Relaxed structures from a DFT study of an N vacancy near the interface of Si3N4 on the polar faces of GaN

They can include metastable forms and reference structures, such as a clean host or a free molecule. Learned potentials proposed many of the starting structures, and made any amorphous part.

A reaction's end (Ga75H22N145Si50, charge +2), relaxed in r2SCAN:
292
Lattice="11.4786 0 0 -0.4415 11.4701 0 -0.2932 -0.2245 23.9293" pbc="T T T"
H 7.184 10.332 0.03
N 10.161 1.222 0.446
N 0.035 6.617 0.558
N 9.186 4.392 0.693
N 6.989 1.969 0.798
N 3.838 2.71 0.847
N 0.76 3.553 0.843
N 6.126 4.979 0.758
N 2.162 8.858 0.845
N 10.537 9.63 0.786
N 4.307 11.092 0.808
N 1.682 0.428 0.868
N 3.051 5.78 0.876
N 8.297 7.35 0.922
N 5.255 8.081 0.893
N 7.408 10.407 1.013
Ga 8.735 2.496 1.238
Ga 10.126 7.834 1.332
Ga 9.223 10.97 1.298
Ga 0.393 1.676 1.359
Ga 5.689 3.176 1.403
Ga 10.949 4.867 1.413
Ga 7.841 5.555 1.446
Ga 4.752 6.262 1.399
Ga 1.78 7.032 1.367
Ga 0.834 10.178 1.388
Ga 6.529 0.284 1.454
Ga 3.372 0.903 1.456
Ga 2.578 4.084 1.452
Ga 6.992 8.615 1.542
Ga 3.911 9.338 1.499
N 0.34 1.758 3.34
N 8.78 2.521 3.263
N 10.953 4.843 3.334
N 10.088 7.857 3.304
N 9.202 10.948 3.289
N 6.523 0.216 3.405
N 3.462 0.966 3.412
N 5.644 3.277 3.366
N 2.558 4.017 3.4
N 7.861 5.559 3.373
N 4.806 6.329 3.378
N 1.683 7.104 3.367
N 3.895 9.374 3.428
N 0.8 10.132 3.381
N 6.987 8.623 3.452
Ga 7 2.017 3.948
Ga 10.503 9.656 3.948
Ga 1.667 0.473 3.958
Ga 10.068 1.254 3.963
Ga 3.892 2.758 4.01
Ga 0.791 3.532 3.978
Ga 9.196 4.282 3.968
Ga 6.091 5.045 4.011
Ga 3.021 5.815 3.96
Ga -0.072 6.611 3.99
Ga 8.33 7.344 3.996
Ga 5.223 8.088 4.041
Ga 2.109 8.874 4.018
Ga 7.436 10.437 3.984
Ga 4.336 11.177 4.032
N 10.057 1.257 5.929
N 6.984 2.019 5.927
N 0.792 3.557 5.938
N 9.192 4.305 5.929
N 3.014 5.824 5.941
N -0.095 6.602 5.945
N 8.311 7.364 5.946
N 10.486 9.668 5.932
N 7.416 10.432 5.943
N 1.664 0.499 5.957
N 3.886 2.781 5.966
N 6.092 5.062 5.962
N 5.214 8.111 5.986
N 2.109 8.901 6.022
N 4.33 11.192 5.981
Ga 1.68 7.063 6.532
Ga 0.752 10.204 6.53
Ga 6.543 0.245 6.58
Ga 3.445 1.007 6.571
Ga 0.334 1.788 6.563
Ga 8.734 2.529 6.569
Ga 5.655 3.277 6.584
Ga 2.559 4.048 6.589
Ga 10.95 4.814 6.579
Ga 7.858 5.576 6.557
Ga 4.768 6.323 6.604
Ga 10.066 7.881 6.563
Ga 6.986 8.646 6.571
Ga 3.923 9.41 6.552
Ga 9.164 10.955 6.559
N 6.513 0.239 8.549
N 3.451 1.024 8.525
N 0.328 1.812 8.528
N 8.728 2.543 8.528
N 5.645 3.283 8.544
N 10.964 4.842 8.541
N 7.846 5.594 8.503
N 1.682 7.096 8.523
N 10.06 7.9 8.518
N 6.96 8.657 8.529
N 3.892 9.408 8.54
N 9.144 10.968 8.517
N 2.555 4.065 8.562
N 4.761 6.333 8.568
N 0.755 10.203 8.642
Ga 2.114 8.894 8.765
Ga 1.689 0.603 9.112
Ga 9.178 4.34 9.128
Ga -0.093 6.634 9.15
Ga 8.285 7.369 9.128
Ga 10.391 9.678 9.146
Ga 10.048 1.273 9.159
Ga 6.969 2.023 9.178
Ga 3.886 2.804 9.211
Ga 0.803 3.576 9.228
Ga 6.105 5.053 9.174
Ga 3.001 5.832 9.22
Ga 5.211 8.114 9.172
Ga 7.388 10.436 9.177
Ga 4.298 11.204 9.17
N 8.31 7.399 11.049
N 1.675 0.594 11.068
N 10.039 1.278 11.101
N 9.19 4.388 11.057
N 6.114 5.029 11.134
N -0.056 6.697 11.079
N 5.188 8.112 11.123
N 7.374 10.428 11.147
N 4.253 11.155 11.104
N 6.978 2.009 11.15
N 3.879 2.798 11.171
N 0.812 3.592 11.231
N 2.978 5.872 11.176
N 10.398 9.753 11.17
Ga 0.705 10.3 11.229
N 2.056 9.012 11.647
Ga 6.455 0.219 11.724
Ga 8.76 2.607 11.685
Ga 10.946 4.914 11.672
Ga 4.78 6.299 11.749
Ga 10.055 7.915 11.742
Ga 6.979 8.619 11.731
Ga 3.432 1.006 11.835
Ga 0.308 1.793 11.816
Ga 5.65 3.249 11.79
Ga 7.854 5.642 11.753
Ga 9.056 11.057 11.838
Ga 2.596 4.083 11.944
Ga 1.649 7.051 11.909
Ga 3.979 9.4 11.862
H 1.822 9.123 12.645
H 0.291 1.482 13.337
H 3.466 0.981 13.395
N 9.017 2.933 13.533
N 6.127 0.029 13.565
N 10.848 5.225 13.618
N 5 6.143 13.638
N 9.996 7.836 13.635
N 6.984 8.282 13.618
N 8.118 5.756 13.67
N 2.977 4.297 13.81
N 1.391 7.296 13.832
N 9.07 -0.06 13.895
N 5.615 3.136 13.888
N 4.033 8.764 13.886
H 0.046 4.557 14.025
H 6.591 3.406 14.075
Si 9.201 4.548 14.109
Si 8.407 7.411 14.182
Si -0.225 6.874 14.324
Si 5.5 7.632 14.262
H 4.291 9.675 14.3
H 0.53 2.611 14.428
Si 4.581 4.664 14.384
H 9.37 10.882 14.401
Si 7.004 11.139 14.62
Si 5.723 1.351 14.657
Si 8.935 1.676 14.687
Si 2.422 8.326 14.773
N 0.628 3.329 15.148
N 7.368 1.347 15.291
Si 2.231 3.875 15.287
N 1.698 0.586 15.438
Si 1.146 10.323 15.407
N 10.859 10.444 15.668
N 10.237 1.717 15.828
N 3.429 2.695 15.831
N 9.276 4.221 15.76
N 4.75 0.43 15.929
N 8.504 7.833 15.883
N 6.639 10.149 15.94
N 5.741 7.624 15.957
N 4.73 4.818 16.107
N -0.365 6.77 16.055
Si 0.029 0.648 16.187
Si 10.701 3.354 16.182
Si 3.109 1.124 16.271
H 9.105 4.978 16.412
N 1.984 5.217 16.417
N 2.87 7.906 16.373
Si 7.088 8.568 16.483
Si 9.825 7.547 16.945
Si 4.575 3.317 16.997
Si 4.475 7.868 17.025
Si 5.341 10.833 16.967
H 6.502 2.073 17.13
N 1.384 9.967 17.122
Si 3.477 5.373 17.242
Si 0.532 5.706 17.186
Si -0.298 10.117 17.358
N -0.355 4.149 17.616
N 4.322 9.536 17.589
N 5.733 2.342 17.745
Si 2.607 9.09 17.786
N -0.122 0.256 17.949
N 2.602 1.323 17.895
H 6.852 5.997 17.858
N 10.324 8.862 17.987
N 9.433 6.374 18.115
N 6.891 0.094 18.21
N 3.519 3.958 18.203
N 4.163 6.622 18.186
N 7.122 8.738 18.188
H 2.112 0.55 18.322
N 0.651 6.702 18.626
H 8.733 2.094 18.727
Si 7.959 5.936 18.824
Si 2.708 2.679 18.936
Si 7.409 10.331 18.924
N 9.682 2.158 19.084
Si 10.094 3.837 19.054
Si 5.919 1.238 19.19
Si 10.405 0.642 19.386
N 8.387 4.37 19.36
Si 10.605 6.461 19.403
N 2.193 8.764 19.468
N 9.022 10.635 19.518
Si 10.139 9.248 19.69
Si 6.541 8.086 19.762
Si 4.33 6.216 19.9
N 5.004 -0.136 19.983
N 1.355 2.973 19.983
Si 1.644 7.195 20.014
N 3.891 2.221 20.077
N 10.968 4.916 20.085
N 5.471 4.84 20.201
N 2.608 5.791 20.319
N 7.533 6.813 20.27
N 4.94 7.878 20.337
N 6.444 2.416 20.407
N 9.936 7.718 20.351
N 6.678 9.714 20.354
N 2.174 0.267 20.523
Si 7.148 3.985 20.463
Si 1.163 4.593 20.636
N 0.003 9.844 20.637
Si 1.751 10.011 20.661
Si 3.806 0.685 20.814
Si 4.931 3.305 20.773
Si 4.815 9.686 20.857
N 11.015 0.902 21.124
Si 1.157 1.548 21.066
H -0.356 10.683 21.115
Si 8.726 7.325 21.497
N 0.734 7.319 21.604
H 0.198 8.186 21.555
N 3.169 9.842 21.748
Si 7.298 10.056 21.95
N 8.391 0.248 22.151
N 7.376 4.271 22.194
N 0.795 4.787 22.34
N 8.241 8.704 22.346
N 4.517 3.606 22.415
N 9.571 5.98 22.378
N 5.565 10.122 22.447
H 7.584 0.796 22.474
N 4.101 0.918 22.488
Si 9.822 1.229 22.489
N 10.129 3 22.523
N 1.684 2.256 22.554
H 5.496 6.101 22.556
Si -0.144 6.194 22.67
Si 8.981 4.362 22.847
Si 5.789 4.704 22.934
Si 0.386 3.312 23.049
Si 4.08 10.812 22.991
Si 3.434 2.379 23.057
H 10.179 9.39 23.692
H 7.949 7.292 23.84
H 4.991 7.921 23.802
H 1.932 8.635 23.752

A reaction's end (Ga75H22N145Si50, charge +2), relaxed in r2SCAN:
292
Lattice="11.4786 0 0 -0.4415 11.4701 0 -0.2932 -0.2245 23.9293" pbc="T T T"
H 7.194 10.327 0.03
N 10.161 1.224 0.443
N 0.032 6.62 0.552
N 9.184 4.396 0.691
N 1.683 0.432 0.848
N 6.988 1.969 0.795
N 3.837 2.713 0.845
N 0.76 3.557 0.842
N 6.124 4.981 0.758
N 2.163 8.86 0.835
N 10.535 9.632 0.782
N 4.306 11.097 0.8
N 3.052 5.78 0.862
N 8.298 7.354 0.924
N 5.257 8.081 0.891
N 7.409 10.408 1.014
Ga 8.733 2.498 1.245
Ga 10.128 7.838 1.342
Ga 9.225 10.97 1.306
Ga 0.397 1.675 1.361
Ga 5.689 3.176 1.408
Ga 10.948 4.87 1.419
Ga 4.747 6.265 1.407
Ga 1.782 7.033 1.365
Ga 0.835 10.182 1.383
Ga 6.528 0.284 1.458
Ga 3.368 0.904 1.46
Ga 2.579 4.09 1.459
Ga 7.84 5.559 1.451
Ga 6.991 8.616 1.55
Ga 3.912 9.34 1.494
N 0.344 1.754 3.338
N 8.782 2.52 3.265
N 10.956 4.844 3.338
N 10.093 7.856 3.309
N 9.206 10.947 3.291
N 6.522 0.214 3.407
N 3.462 0.963 3.411
N 5.644 3.276 3.368
N 2.56 4.018 3.404
N 7.862 5.56 3.375
N 4.804 6.329 3.382
N 1.684 7.102 3.354
N 3.898 9.375 3.415
N 0.802 10.133 3.364
N 6.988 8.623 3.457
Ga 1.668 0.464 3.972
Ga 10.073 1.252 3.969
Ga 7.001 2.015 3.953
Ga 3.891 2.754 4.015
Ga 0.793 3.527 3.982
Ga 9.198 4.282 3.972
Ga 6.09 5.045 4.014
Ga 3.016 5.821 3.974
Ga -0.062 6.614 4.002
Ga 8.334 7.345 4.001
Ga 5.218 8.094 4.049
Ga 2.111 8.874 4.013
Ga 10.514 9.658 3.958
Ga 7.44 10.437 3.99
Ga 4.333 11.171 4.043
N 10.065 1.253 5.936
N 6.987 2.015 5.93
N 0.794 3.546 5.942
N 9.197 4.302 5.931
N 8.317 7.363 5.95
N 10.503 9.668 5.933
N 7.425 10.432 5.947
N 1.668 0.484 5.959
N 3.887 2.776 5.97
N 6.096 5.059 5.964
N 3.008 5.831 5.951
N -0.081 6.605 5.957
N 5.209 8.116 5.991
N 2.114 8.898 5.976
N 4.327 11.182 5.99
Ga 6.541 0.237 6.578
Ga 3.439 0.998 6.58
Ga 0.348 1.771 6.572
Ga 8.74 2.523 6.57
Ga 5.656 3.273 6.584
Ga 2.561 4.05 6.584
Ga 10.959 4.814 6.575
Ga 7.863 5.575 6.555
Ga 4.769 6.325 6.597
Ga 1.694 7.103 6.574
Ga 10.075 7.888 6.565
Ga 6.984 8.646 6.565
Ga 3.886 9.397 6.588
Ga 0.785 10.175 6.579
Ga 9.181 10.945 6.564
N 6.521 0.235 8.55
N 3.442 1.016 8.541
N 0.343 1.793 8.547
N 8.733 2.538 8.532
N 5.646 3.277 8.548
N 10.969 4.832 8.541
N 7.853 5.593 8.504
N 1.695 7.118 8.541
N 10.069 7.909 8.525
N 6.97 8.655 8.524
N 3.881 9.397 8.545
N 9.161 10.958 8.529
N 2.558 4.056 8.559
N 4.769 6.327 8.562
N 0.779 10.185 8.597
Ga 1.683 0.543 9.138
Ga 9.183 4.336 9.12
Ga -0.082 6.632 9.12
Ga 8.296 7.374 9.115
Ga 5.213 8.119 9.146
Ga 2.133 8.89 9.137
Ga 10.056 1.267 9.157
Ga 6.971 2.016 9.173
Ga 3.882 2.793 9.204
Ga 0.81 3.561 9.217
Ga 6.108 5.051 9.162
Ga 3.001 5.83 9.19
Ga 10.451 9.693 9.15
Ga 7.401 10.433 9.166
Ga 4.3 11.188 9.153
N 8.311 7.401 11.045
N 1.676 0.545 11.121
N 10.041 1.278 11.104
N 9.191 4.384 11.056
N 6.118 5.028 11.132
N -0.073 6.685 11.068
N 5.201 8.106 11.106
N 7.382 10.429 11.143
N 4.249 11.151 11.098
N 6.975 2.002 11.153
N 3.873 2.799 11.175
N 0.814 3.579 11.231
N 2.981 5.861 11.163
N 2.107 8.924 11.191
N 10.433 9.756 11.206
Ga 0.763 10.234 11.398
Ga 6.448 0.206 11.712
Ga 8.757 2.602 11.676
Ga 10.951 4.903 11.651
Ga 7.857 5.644 11.734
Ga 4.783 6.303 11.72
Ga 1.662 7.134 11.732
Ga 10.051 7.917 11.712
Ga 6.975 8.625 11.707
Ga 3.441 1.002 11.834
Ga 0.312 1.775 11.817
Ga 5.649 3.249 11.773
Ga 3.913 9.369 11.761
Ga 9.066 11.053 11.825
Ga 2.59 4.087 11.92
H 0.264 1.506 13.348
H 3.522 1.018 13.403
N 9.004 2.942 13.53
N 6.114 0.032 13.559
N 10.855 5.216 13.615
N 4.979 6.172 13.626
N 10.022 7.846 13.625
N 6.992 8.301 13.604
N 8.128 5.778 13.659
N 2.924 4.391 13.821
N 1.477 7.194 13.822
N 4.026 8.809 13.829
N 9.056 -0.043 13.896
N 5.583 3.157 13.88
H 0.033 4.532 14.031
H 1.979 6.295 14.012
H 6.556 3.431 14.073
Si 9.185 4.552 14.102
Si 8.41 7.43 14.169
Si 5.503 7.658 14.235
H 4.319 9.744 14.168
Si -0.276 6.84 14.325
H 0.513 2.61 14.427
Si 4.565 4.694 14.376
H 9.352 10.899 14.404
Si 5.699 1.358 14.635
Si 6.991 11.157 14.612
Si 8.916 1.685 14.679
Si 2.468 8.442 14.741
N 0.613 3.327 15.152
N 7.344 1.367 15.278
Si 2.213 3.873 15.294
N 1.683 0.59 15.421
Si 1.102 10.339 15.396
N 10.833 10.456 15.667
N 10.213 1.727 15.832
N 3.413 2.703 15.81
N 9.267 4.239 15.755
N 4.733 0.438 15.918
N 5.736 7.647 15.933
N 8.505 7.856 15.87
N 6.633 10.167 15.934
N -0.369 6.779 16.047
N 4.715 4.833 16.098
Si 0.007 0.662 16.188
Si 10.681 3.361 16.183
Si 3.098 1.129 16.256
N 2.875 7.942 16.322
H 9.092 4.995 16.407
N 1.969 5.24 16.399
Si 7.084 8.587 16.47
Si 9.815 7.563 16.943
Si 4.561 3.327 16.982
Si 4.471 7.886 17.003
Si 5.333 10.849 16.959
H 6.488 2.087 17.115
N 1.371 9.964 17.094
Si 3.464 5.385 17.233
Si 0.517 5.708 17.191
Si -0.309 10.129 17.359
N -0.365 4.158 17.613
N 4.315 9.548 17.579
N 5.717 2.353 17.73
H 6.848 6.007 17.845
Si 2.603 9.106 17.776
N -0.126 0.267 17.946
N 2.584 1.336 17.877
N 10.317 8.872 17.983
N 9.427 6.385 18.105
N 6.88 0.11 18.201
N 3.497 3.967 18.182
N 4.137 6.645 18.165
N 7.115 8.75 18.175
H 2.102 0.564 18.312
N 0.641 6.715 18.616
H 8.722 2.106 18.737
Si 7.951 5.947 18.816
Si 2.697 2.687 18.928
Si 7.398 10.346 18.915
N 9.677 2.168 19.076
Si 10.085 3.847 19.055
Si 5.902 1.254 19.181
Si 10.397 0.654 19.391
N 8.381 4.382 19.354
Si 10.596 6.473 19.4
N 2.179 8.778 19.452
N 9.014 10.648 19.508
Si 10.128 9.26 19.69
Si 6.536 8.098 19.754
Si 4.321 6.231 19.888
N 4.994 -0.126 19.97
N 1.35 2.983 19.978
Si 1.635 7.207 20.008
N 3.893 2.228 20.055
N 10.964 4.928 20.077
N 5.459 4.853 20.18
N 2.601 5.804 20.305
N 7.526 6.824 20.26
N 9.925 7.729 20.344
N 4.932 7.89 20.32
N 6.672 9.726 20.344
N 6.437 2.43 20.393
N 2.166 0.281 20.51
Si 7.141 3.997 20.459
Si 1.157 4.603 20.635
N -0.005 9.856 20.629
Si 1.744 10.025 20.654
Si 3.799 0.695 20.807
Si 4.923 3.318 20.764
Si 4.807 9.7 20.848
N 11.009 0.91 21.12
Si 1.15 1.558 21.064
H -0.363 10.693 21.113
Si 8.717 7.332 21.495
H 0.19 8.194 21.548
N 0.725 7.326 21.592
N 3.161 9.853 21.735
Si 7.288 10.068 21.945
N 8.384 0.258 22.146
N 7.369 4.28 22.188
N 0.788 4.795 22.335
N 8.231 8.714 22.334
N 4.51 3.614 22.405
N 9.564 5.988 22.37
N 5.556 10.132 22.434
H 7.58 0.802 22.485
N 4.095 0.928 22.476
Si 9.816 1.236 22.499
N 1.681 2.267 22.547
N 10.126 3.007 22.518
H 5.489 6.102 22.55
Si -0.15 6.201 22.671
Si 8.975 4.368 22.848
Si 5.783 4.708 22.939
Si 4.074 10.821 22.987
Si 3.431 2.386 23.057
Si 0.383 3.32 23.051
H 1.933 8.634 23.743
H 10.173 9.391 23.69
H 7.95 7.292 23.844
H 4.998 7.914 23.8

A reaction's end (Ga75H22N145Si50, charge +2), relaxed in r2SCAN:
292
Lattice="11.4786 0 0 -0.4415 11.4701 0 -0.2932 -0.2245 23.9293" pbc="T T T"
H 7.193 10.327 0.031
N 10.159 1.223 0.444
N 0.03 6.622 0.554
N 9.182 4.396 0.691
N 1.681 0.432 0.844
N 6.986 1.969 0.793
N 3.835 2.713 0.847
N 0.757 3.558 0.843
N 6.124 4.981 0.761
N 2.161 8.86 0.836
N 10.533 9.633 0.784
N 4.304 11.096 0.802
N 3.05 5.78 0.858
N 8.297 7.354 0.926
N 5.255 8.081 0.891
N 7.407 10.408 1.014
Ga 8.729 2.499 1.251
Ga 10.125 7.84 1.347
Ga 9.223 10.969 1.311
Ga 0.397 1.675 1.365
Ga 5.688 3.176 1.412
Ga 10.946 4.87 1.423
Ga 4.744 6.265 1.41
Ga 1.782 7.033 1.369
Ga 0.833 10.183 1.386
Ga 6.527 0.285 1.462
Ga 3.364 0.904 1.464
Ga 2.578 4.092 1.462
Ga 7.839 5.56 1.455
Ga 3.91 9.339 1.497
Ga 6.989 8.616 1.553
N 0.342 1.756 3.339
N 8.78 2.522 3.267
N 10.954 4.846 3.339
N 10.091 7.858 3.31
N 9.204 10.949 3.293
N 6.52 0.216 3.408
N 3.459 0.965 3.411
N 5.642 3.277 3.369
N 2.558 4.02 3.404
N 7.86 5.561 3.377
N 4.801 6.33 3.382
N 1.682 7.103 3.353
N 3.896 9.376 3.416
N 0.8 10.135 3.364
N 6.986 8.624 3.458
Ga 1.666 0.465 3.977
Ga 10.071 1.254 3.972
Ga 6.998 2.016 3.957
Ga 3.888 2.756 4.019
Ga 0.791 3.53 3.986
Ga 9.196 4.285 3.976
Ga 6.087 5.047 4.018
Ga 3.014 5.822 3.979
Ga -0.064 6.616 4.005
Ga 8.332 7.347 4.005
Ga 2.108 8.875 4.015
Ga 10.513 9.659 3.963
Ga 7.437 10.438 3.993
Ga 4.33 11.172 4.045
Ga 5.215 8.094 4.052
N 10.062 1.257 5.937
N 6.983 2.019 5.931
N 0.791 3.55 5.944
N 9.195 4.307 5.933
N 10.501 9.67 5.934
N 7.422 10.435 5.949
N 1.665 0.486 5.959
N 3.883 2.779 5.972
N 6.092 5.062 5.965
N 3.005 5.833 5.951
N -0.084 6.607 5.956
N 8.315 7.366 5.951
N 5.206 8.117 5.992
N 2.111 8.899 5.974
N 4.324 11.184 5.99
Ga 6.536 0.24 6.579
Ga 3.436 1 6.583
Ga 0.347 1.775 6.574
Ga 8.736 2.529 6.571
Ga 5.652 3.276 6.587
Ga 2.557 4.055 6.592
Ga 10.958 4.82 6.582
Ga 7.859 5.579 6.56
Ga 4.763 6.327 6.604
Ga 1.691 7.106 6.578
Ga 10.074 7.889 6.569
Ga 6.98 8.646 6.566
Ga 3.882 9.399 6.591
Ga 0.785 10.176 6.584
Ga 9.178 10.947 6.566
N 6.514 0.24 8.548
N 3.438 1.018 8.541
N 0.343 1.798 8.546
N 8.727 2.547 8.531
N 5.642 3.281 8.548
N 10.967 4.839 8.546
N 7.849 5.598 8.506
N 1.692 7.12 8.536
N 10.068 7.911 8.527
N 6.966 8.655 8.523
N 3.879 9.399 8.544
N 9.157 10.963 8.531
N 2.554 4.063 8.564
N 4.761 6.328 8.566
N 0.779 10.186 8.595
Ga 1.679 0.544 9.14
Ga 10.054 1.278 9.146
Ga 9.181 4.345 9.124
Ga -0.077 6.641 9.14
Ga 8.296 7.379 9.121
Ga 5.208 8.12 9.149
Ga 2.133 8.884 9.15
Ga 10.452 9.694 9.146
Ga 6.967 2.02 9.174
Ga 3.877 2.797 9.206
Ga 0.806 3.567 9.224
Ga 6.103 5.055 9.165
Ga 2.989 5.839 9.21
Ga 7.391 10.434 9.156
Ga 4.293 11.188 9.155
N 8.311 7.409 11.05
N 1.67 0.545 11.123
N 10.037 1.296 11.093
N 9.187 4.396 11.059
N 6.114 5.03 11.132
N -0.07 6.699 11.079
N 5.199 8.104 11.107
N 7.366 10.432 11.134
N 4.241 11.152 11.101
N 6.973 2.005 11.155
N 3.868 2.8 11.172
N 0.807 3.583 11.236
N 2.967 5.872 11.174
N 2.11 8.916 11.176
N 10.432 9.766 11.201
Ga 0.773 10.224 11.396
Ga 6.436 0.211 11.711
Ga 8.753 2.615 11.674
Ga 10.951 4.92 11.655
Ga 7.851 5.652 11.736
Ga 4.769 6.3 11.722
Ga 10.054 7.927 11.724
Ga 6.968 8.626 11.706
Ga 3.435 1.007 11.832
Ga 0.309 1.778 11.813
Ga 5.642 3.252 11.769
Ga 1.655 7.139 11.844
Ga 3.904 9.361 11.76
Ga 9.056 11.063 11.758
Ga 2.585 4.099 11.926
H 0.245 1.489 13.344
H 3.513 1.019 13.407
N 8.999 2.965 13.528
N 6.089 0.042 13.56
N 10.845 5.252 13.617
N 4.994 6.153 13.625
N 10 7.896 13.647
N 6.984 8.312 13.607
N 8.125 5.794 13.666
N 2.953 4.313 13.806
N 1.377 7.362 13.782
N 4.019 8.771 13.828
N 9.006 0.011 13.857
N 5.584 3.15 13.882
H 0.046 4.588 14.016
H 6.559 3.414 14.075
Si 9.197 4.578 14.099
Si 8.404 7.442 14.164
Si 5.499 7.646 14.226
H 4.283 9.702 14.192
Si -0.219 6.9 14.299
H 9.336 10.979 14.286
H 0.499 2.616 14.407
Si 4.559 4.68 14.366
Si 5.667 1.368 14.631
Si 6.961 11.172 14.609
Si 8.88 1.718 14.676
Si 2.451 8.332 14.703
N 0.607 3.313 15.15
N 7.318 1.378 15.283
Si 2.208 3.883 15.273
H 10.2 9.779 15.291
Si 1.241 10.32 15.401
N 1.642 0.576 15.48
N -0.572 10.398 15.684
N 10.194 1.711 15.83
N 3.395 2.699 15.827
N 9.257 4.23 15.75
N 4.709 0.428 15.929
N 5.751 7.636 15.929
N 8.523 7.904 15.87
N 6.63 10.176 15.934
N -0.367 6.793 16.042
N 4.705 4.826 16.095
Si 0.001 0.689 16.215
Si 10.678 3.363 16.173
Si 3.085 1.137 16.288
N 2.876 7.925 16.326
H 9.081 4.976 16.413
N 1.962 5.226 16.403
Si 7.08 8.596 16.47
Si 9.822 7.549 16.942
Si 4.552 3.327 16.985
Si 4.48 7.866 16.99
Si 5.325 10.846 16.961
H 6.473 2.08 17.111
N 1.432 9.991 17.124
Si 3.455 5.383 17.226
Si 0.516 5.715 17.176
Si -0.209 10.124 17.465
N -0.375 4.158 17.606
N 4.335 9.527 17.584
N 5.707 2.349 17.732
H 6.844 6.007 17.844
Si 2.638 9.073 17.785
N -0.122 0.264 17.941
N 2.579 1.342 17.903
N 10.334 8.88 17.976
N 9.421 6.388 18.109
N 6.876 0.11 18.201
N 3.498 3.974 18.192
N 4.138 6.639 18.165
N 7.121 8.751 18.177
H 2.159 0.557 18.377
N 0.638 6.713 18.616
H 8.728 2.099 18.698
Si 7.945 5.945 18.818
Si 2.696 2.701 18.94
Si 7.389 10.346 18.915
Si 10.082 3.846 19.048
N 9.675 2.163 19.061
Si 5.899 1.254 19.181
Si 10.386 0.656 19.406
N 8.378 4.379 19.35
Si 10.596 6.467 19.401
N 2.185 8.768 19.456
N 9.009 10.648 19.502
Si 10.111 9.255 19.692
Si 6.532 8.098 19.754
Si 4.32 6.225 19.887
N 4.987 -0.126 19.968
N 1.342 2.984 19.982
Si 1.632 7.2 20.01
N 3.883 2.233 20.07
N 10.958 4.924 20.076
N 5.46 4.851 20.183
N 2.598 5.801 20.309
N 7.522 6.823 20.26
N 9.92 7.725 20.341
N 4.93 7.888 20.32
N 6.668 9.726 20.345
N 6.434 2.427 20.394
N 2.165 0.277 20.517
Si 7.14 3.994 20.46
Si 1.151 4.602 20.639
N -0.005 9.863 20.593
Si 1.75 10.02 20.654
Si 3.798 0.697 20.812
Si 4.922 3.318 20.771
Si 4.804 9.698 20.85
N 11.007 0.909 21.117
Si 1.15 1.56 21.068
H -0.361 10.7 21.082
Si 8.712 7.329 21.496
H 0.179 8.189 21.544
N 0.719 7.327 21.592
N 3.16 9.85 21.738
Si 7.285 10.068 21.947
N 8.382 0.259 22.143
N 7.369 4.277 22.188
N 0.782 4.795 22.337
N 8.233 8.717 22.328
N 4.511 3.614 22.41
N 9.561 5.987 22.37
N 5.554 10.132 22.434
H 7.577 0.804 22.479
N 4.095 0.926 22.48
Si 9.811 1.236 22.509
N 1.68 2.268 22.549
N 10.125 3.005 22.518
H 5.493 6.101 22.551
Si -0.154 6.202 22.678
Si 8.973 4.366 22.85
Si 5.784 4.707 22.944
Si 4.073 10.821 22.992
Si 3.431 2.387 23.062
Si 0.381 3.321 23.055
H 1.932 8.634 23.744
H 10.169 9.391 23.692
H 7.948 7.289 23.845
H 4.995 7.913 23.801
